Relaxed crystal structures

MgGaAlSe4 (I-4), relaxed in r2SCAN+rVV10:
{"group": "I-4", "cell": {"a": 5.724, "c": 10.712}, "sites": [["Mg", "2a", 0, 0, 0], ["Ga", "2b", 0, 0, 0.5], ["Al", "2c", 0, 0.5, 0.25], ["Se", "8g", 0.2333, 0.2422, 0.6361]]}

CdInGaSe4 (I-4), relaxed in r2SCAN+rVV10:
{"group": "I-4", "cell": {"a": 5.643, "c": 11.759}, "sites": [["In", "2a", 0, 0, 0], ["Ga", "2b", 0, 0, 0.5], ["Cd", "2c", 0, 0.5, 0.25], ["Se", "8g", 0.2065, 0.264, 0.6287]]}

ZnInGaSe4 (I-4), relaxed in r2SCAN+rVV10:
{"group": "I-4", "cell": {"a": 5.607, "c": 11.212}, "sites": [["In", "2a", 0, 0, 0], ["Ga", "2b", 0, 0, 0.5], ["Zn", "2c", 0, 0.5, 0.25], ["Se", "8g", 0.2207, 0.2503, 0.6366]]}

HgGaAlSe4 (I-4), relaxed in r2SCAN+rVV10:
{"group": "I-4", "cell": {"a": 5.479, "c": 11.777}, "sites": [["Al", "2a", 0, 0, 0], ["Ga", "2b", 0, 0, 0.5], ["Hg", "2c", 0, 0.5, 0.25], ["Se", "8g", 0.2204, 0.2822, 0.6219]]}

HgInGaS4 (I-4), relaxed in r2SCAN+rVV10:
{"group": "I-4", "cell": {"a": 5.393, "c": 11.337}, "sites": [["In", "2a", 0, 0, 0], ["Ga", "2b", 0, 0, 0.5], ["Hg", "2c", 0, 0.5, 0.25], ["S", "8g", 0.2064, 0.2619, 0.625]]}

AgGaSiSe4 (I-4), relaxed in r2SCAN+rVV10:
{"group": "I-4", "cell": {"a": 5.745, "c": 10.263}, "sites": [["Ag", "2a", 0, 0, 0], ["Si", "2b", 0, 0, 0.5], ["Ga", "2c", 0, 0.5, 0.25], ["Se", "8g", 0.2145, 0.2338, 0.6347]]}

MgInGaTe4 (I-4), relaxed in r2SCAN+rVV10:
{"group": "I-4", "cell": {"a": 6.112, "c": 12.467}, "sites": [["In", "2a", 0, 0, 0], ["Ga", "2b", 0, 0, 0.5], ["Mg", "2c", 0, 0.5, 0.25], ["Te", "8g", 0.2129, 0.2609, 0.6324]]}

HgGaAlTe4 (I-4), relaxed in r2SCAN+rVV10:
{"group": "I-4", "cell": {"a": 6.152, "c": 11.856}, "sites": [["Hg", "2a", 0, 0, 0], ["Al", "2b", 0, 0, 0.5], ["Ga", "2c", 0, 0.5, 0.25], ["Te", "8g", 0.2235, 0.2477, 0.6383]]}
